Relaxed structures: P-6m2 NbN(10-10) on Pnnm In4Se3(010)

6 cells of NbN(10-10) on 1 of In4Se3(010), with [1-213] along [001]; the film is strained by +1.1% and −1.6% in the plane and +0.3% along its normal. The learned potential PET-MAD placed the film on the substrate, for up to three pairs of terminations. DFT then relaxed up to 6 Å on each side of the interface, with the rest of the substrate held and the rest of the film rigid, and the same atoms of each slab alone.

The strained slab of P-6m2 NbN(10-10) alone (30 N and 30 Nb atoms), relaxed in r2SCAN+rVV10:
60
Lattice="4.0851 0 0 0 12.3722 0 0 0 24" pbc="T T F"
N 0.015 1.83 6.564
N 2.058 3.892 6.564
N 0.015 5.954 6.564
N 2.058 8.016 6.564
N 0.015 10.078 6.564
N 2.057 12.14 6.564
Nb 2.058 1.831 7.162
Nb 0.015 3.893 7.162
Nb 2.057 5.955 7.162
Nb 0.015 8.017 7.162
Nb 2.057 10.079 7.162
Nb 0.015 12.141 7.162
N 1.036 0.799 8.928
N 3.079 2.861 8.929
N 1.036 4.923 8.929
N 3.079 6.986 8.929
N 1.036 9.047 8.929
N 3.079 11.11 8.929
Nb 3.079 0.799 9.776
Nb 1.036 2.861 9.776
Nb 3.079 4.923 9.776
Nb 1.036 6.985 9.776
Nb 3.079 9.047 9.776
Nb 1.036 11.109 9.776
N 0.015 1.83 11.491
N 2.058 3.892 11.491
N 0.015 5.954 11.491
N 2.058 8.016 11.491
N 0.015 10.078 11.491
N 2.058 12.14 11.491
Nb 2.055 1.831 12.348
Nb 0.013 3.893 12.348
Nb 2.055 5.955 12.348
Nb 0.013 8.017 12.348
Nb 2.055 10.079 12.348
Nb 0.013 12.141 12.348
N 1.031 0.802 14.05
N 3.074 2.864 14.05
N 1.031 4.926 14.05
N 3.074 6.988 14.05
N 1.031 9.05 14.05
N 3.074 11.113 14.05
Nb 3.074 0.802 14.917
Nb 1.032 2.864 14.917
Nb 3.074 4.926 14.917
Nb 1.032 6.988 14.917
Nb 3.074 9.05 14.917
Nb 1.032 11.112 14.917
N 0.013 1.833 16.597
N 2.055 3.895 16.597
N 0.013 5.957 16.597
N 2.055 8.019 16.597
N 0.013 10.081 16.597
N 2.055 12.143 16.597
Nb 2.057 1.838 17.454
Nb 0.015 3.9 17.454
Nb 2.057 5.962 17.454
Nb 0.015 8.024 17.454
Nb 2.057 10.086 17.454
Nb 0.015 12.148 17.454
